Relaxed surfaces of SrHf3N4 (R-3m)

Miller indices refer to the conventional cell with roughly a = 3.3 Å, c = 33.3 Å. A slab's termination, or an adsorbate's site, needn't be the most stable one. Unless it was free, the lattice is the bulk crystal's, which may come from another functional.

A (01-18) slab (12 Hf, 16 N and 4 Sr atoms), relaxed in RPBE:
32
Lattice="3.2989 0 0 0 13.593 0 0 0 22.9715" pbc="T T F"
Sr 1.649 5.696 7.618
N 0 3.422 7.744
N 0 0.332 7.983
Hf 1.649 2.068 7.997
N 0 7.742 8.03
N 0 10.815 8.04
Hf 1.649 9.174 8.193
Hf 1.649 12.382 8.193
N 1.649 1.957 10.096
Hf 0 0.444 10.334
Sr 0 4.028 10.259
N 1.649 6.005 10.337
N 1.649 9.172 10.271
N 1.649 12.436 10.335
Hf 0 7.467 10.357
Hf 0 10.821 10.41
N 0 0.365 12.634
Hf 1.649 5.925 12.637
N 0 7.527 12.636
Hf 1.649 9.141 12.561
Hf 1.649 12.496 12.615
Sr 1.649 2.342 12.713
N 0 10.791 12.7
N 0 4.413 12.876
Hf 0 7.581 14.778
Hf 0 10.789 14.778
N 1.649 9.148 14.932
N 1.649 12.221 14.942
Hf 0 4.302 14.975
N 1.649 6.037 14.989
N 1.649 2.947 15.227
Sr 0 0.673 15.354

A (01-18) slab with S added as an adsorbate (24 Hf, 32 N, 1 S and 8 Sr atoms), relaxed in RPBE with the first 32 atoms held:
65
Lattice="6.5979 0 0 0 13.593 0 0 0 22.9715" pbc="T T F"
Sr 1.649 5.696 6.368
Sr 4.948 5.696 6.368
N 0 3.422 6.494
N 3.299 3.422 6.494
N 0 0.332 6.733
N 3.299 0.332 6.733
Hf 1.649 2.068 6.747
Hf 4.948 2.068 6.747
N 0 7.742 6.78
N 3.299 7.742 6.78
N 0 10.815 6.79
N 3.299 10.815 6.79
Hf 1.649 9.174 6.943
Hf 4.948 9.174 6.943
Hf 1.649 12.382 6.943
Hf 4.948 12.382 6.943
N 1.649 1.957 8.846
N 4.948 1.957 8.846
Sr 0 4.028 9.009
Sr 3.299 4.028 9.009
N 1.649 9.172 9.021
N 4.948 9.172 9.021
Hf 0 0.444 9.084
Hf 3.299 0.444 9.084
N 1.649 6.005 9.087
N 4.948 6.005 9.087
Hf 0 7.467 9.107
Hf 3.299 7.467 9.107
N 1.649 12.436 9.085
N 4.948 12.436 9.085
Hf 0 10.821 9.16
Hf 3.299 10.821 9.16
N 0 0.338 11.332
N 3.299 0.348 11.347
Hf 1.616 9.174 11.331
Hf 4.982 9.174 11.331
Hf 1.647 5.925 11.409
Hf 4.95 5.925 11.409
N 0 7.539 11.419
N 3.299 7.543 11.428
Hf 1.621 12.473 11.418
Hf 4.977 12.473 11.418
Sr 1.635 2.321 11.516
Sr 4.963 2.321 11.516
N 0 10.784 11.458
N 3.299 10.783 11.453
N 3.299 4.403 11.641
N 0 4.405 11.651
Hf 3.299 7.587 13.549
Hf 3.299 10.807 13.542
Hf 0 7.601 13.559
N 1.701 12.263 13.566
N 4.897 12.263 13.566
Hf 3.299 4.302 13.745
N 1.652 6.049 13.737
N 4.946 6.049 13.737
N 1.645 9.17 13.662
N 4.952 9.17 13.662
Hf 0 4.293 13.753
N 1.654 2.947 14.014
N 4.944 2.947 14.014
Hf 0 10.883 13.988
Sr 3.299 0.664 14.151
Sr 0 0.562 14.532
S 0 11.672 16.254

A (01-18) slab with S added as an adsorbate (24 Hf, 32 N, 1 S and 8 Sr atoms), relaxed in RPBE with the first 32 atoms held:
65
Lattice="6.5979 0 0 0 13.593 0 0 0 22.9715" pbc="T T F"
Sr 1.649 5.696 6.368
Sr 4.948 5.696 6.368
N 0 3.422 6.494
N 3.299 3.422 6.494
N 0 0.332 6.733
N 3.299 0.332 6.733
Hf 1.649 2.068 6.747
Hf 4.948 2.068 6.747
N 0 7.742 6.78
N 3.299 7.742 6.78
N 0 10.815 6.79
N 3.299 10.815 6.79
Hf 1.649 9.174 6.943
Hf 4.948 9.174 6.943
Hf 1.649 12.382 6.943
Hf 4.948 12.382 6.943
N 1.649 1.957 8.846
N 4.948 1.957 8.846
Sr 0 4.028 9.009
Sr 3.299 4.028 9.009
N 1.649 9.172 9.021
N 4.948 9.172 9.021
Hf 0 0.444 9.084
Hf 3.299 0.444 9.084
N 1.649 6.005 9.087
N 4.948 6.005 9.087
Hf 0 7.467 9.107
Hf 3.299 7.467 9.107
N 1.649 12.436 9.085
N 4.948 12.436 9.085
Hf 0 10.821 9.16
Hf 3.299 10.821 9.16
Hf 1.682 9.129 11.308
Hf 4.916 9.129 11.308
N 3.299 0.35 11.404
N 0 0.354 11.4
Hf 1.693 5.89 11.416
Hf 4.904 5.89 11.416
N 0 7.543 11.39
N 3.299 7.527 11.449
Hf 1.65 12.497 11.386
Hf 4.947 12.497 11.386
Sr 1.666 2.352 11.49
Sr 4.931 2.352 11.49
N 0 10.785 11.466
N 3.299 10.789 11.47
N 0 4.385 11.595
N 3.299 4.431 11.653
Hf 0 7.563 13.51
Hf 0 10.783 13.535
Hf 3.299 10.754 13.548
N 1.514 6.029 13.556
N 5.083 6.029 13.556
Hf 0 4.313 13.698
N 1.668 9.127 13.669
N 4.929 9.127 13.669
N 1.647 12.204 13.697
N 4.951 12.204 13.697
Hf 3.299 4.297 13.94
Hf 3.298 7.484 13.875
N 1.66 2.937 14.007
N 4.937 2.937 14.007
Sr 0 0.698 14.13
Sr 3.298 0.66 14.138
S 3.299 6.163 15.946

A (01-18) slab with S added as an adsorbate (24 Hf, 32 N, 1 S and 8 Sr atoms), relaxed in RPBE with the first 32 atoms held:
65
Lattice="6.5979 0 0 0 13.593 0 0 0 22.9715" pbc="T T F"
Sr 1.649 5.696 6.368
Sr 4.948 5.696 6.368
N 0 3.422 6.494
N 3.299 3.422 6.494
N 0 0.332 6.733
N 3.299 0.332 6.733
Hf 1.649 2.068 6.747
Hf 4.948 2.068 6.747
N 0 7.742 6.78
N 3.299 7.742 6.78
N 0 10.815 6.79
N 3.299 10.815 6.79
Hf 1.649 9.174 6.943
Hf 4.948 9.174 6.943
Hf 1.649 12.382 6.943
Hf 4.948 12.382 6.943
N 1.649 1.957 8.846
N 4.948 1.957 8.846
Sr 0 4.028 9.009
Sr 3.299 4.028 9.009
N 1.649 9.172 9.021
N 4.948 9.172 9.021
Hf 0 0.444 9.084
Hf 3.299 0.444 9.084
N 1.649 6.005 9.087
N 4.948 6.005 9.087
Hf 0 7.467 9.107
Hf 3.299 7.467 9.107
N 1.649 12.436 9.085
N 4.948 12.436 9.085
Hf 0 10.821 9.16
Hf 3.299 10.821 9.16
Hf 1.63 9.117 11.324
Hf 4.968 9.117 11.324
N 0 0.356 11.399
N 3.299 0.353 11.391
Hf 1.624 5.942 11.43
Hf 4.974 5.942 11.43
N 0 7.539 11.383
N 3.299 7.529 11.437
Hf 1.646 12.491 11.384
Hf 4.952 12.491 11.384
Sr 1.647 2.347 11.469
Sr 4.951 2.347 11.469
N 0 10.777 11.47
N 3.299 10.789 11.467
N 0 4.419 11.647
N 3.299 4.421 11.636
Hf 3.299 10.787 13.538
Hf 3.299 7.568 13.576
N 1.67 9.153 13.59
N 4.928 9.153 13.59
Hf 0 10.762 13.566
Hf 3.299 4.293 13.726
N 1.67 6.02 13.702
N 4.928 6.02 13.702
N 1.647 12.213 13.688
N 4.951 12.213 13.688
Hf 0 4.29 13.751
N 1.648 2.925 13.976
N 4.95 2.925 13.976
Sr 0 0.673 14.126
Sr 3.299 0.687 14.125
Hf 0 7.589 14.108
S 0 7.893 16.385

A (01-18) slab (24 Hf, 32 N and 8 Sr atoms), relaxed in RPBE with the first 32 atoms held:
64
Lattice="6.5979 0 0 0 13.593 0 0 0 22.9715" pbc="T T F"
Sr 1.649 5.696 6.368
Sr 4.948 5.696 6.368
N 0 3.422 6.494
N 3.299 3.422 6.494
N 0 0.332 6.733
N 3.299 0.332 6.733
Hf 1.649 2.068 6.747
Hf 4.948 2.068 6.747
N 0 7.742 6.78
N 3.299 7.742 6.78
N 0 10.815 6.79
N 3.299 10.815 6.79
Hf 1.649 9.174 6.943
Hf 4.948 9.174 6.943
Hf 1.649 12.382 6.943
Hf 4.948 12.382 6.943
N 1.649 1.957 8.846
N 4.948 1.957 8.846
Sr 0 4.028 9.009
Sr 3.299 4.028 9.009
N 1.649 9.172 9.021
N 4.948 9.172 9.021
Hf 0 0.444 9.084
Hf 3.299 0.444 9.084
N 1.649 6.005 9.087
N 4.948 6.005 9.087
Hf 0 7.467 9.107
Hf 3.299 7.467 9.107
N 1.649 12.436 9.085
N 4.948 12.436 9.085
Hf 0 10.821 9.16
Hf 3.299 10.821 9.16
Hf 1.649 9.131 11.313
Hf 4.948 9.131 11.313
N 0 0.357 11.389
N 3.299 0.357 11.389
Hf 1.649 5.924 11.395
Hf 4.949 5.924 11.395
N 0 7.526 11.39
N 3.299 7.526 11.39
N 0 10.784 11.449
N 3.299 10.784 11.449
Hf 1.649 12.491 11.368
Hf 4.948 12.491 11.368
Sr 1.65 2.342 11.465
Sr 4.948 2.342 11.465
N 0 4.406 11.629
N 3.299 4.406 11.629
Hf 0 7.575 13.532
Hf 3.299 7.575 13.532
Hf 0 10.778 13.529
Hf 3.299 10.777 13.529
Hf 0 4.298 13.728
Hf 3.299 4.297 13.728
N 1.65 6.027 13.741
N 4.948 6.027 13.741
N 1.65 9.144 13.683
N 4.948 9.144 13.683
N 1.649 12.212 13.69
N 4.948 12.212 13.69
N 1.649 2.936 13.981
N 4.948 2.936 13.981
Sr 0 0.67 14.106
Sr 3.299 0.669 14.106
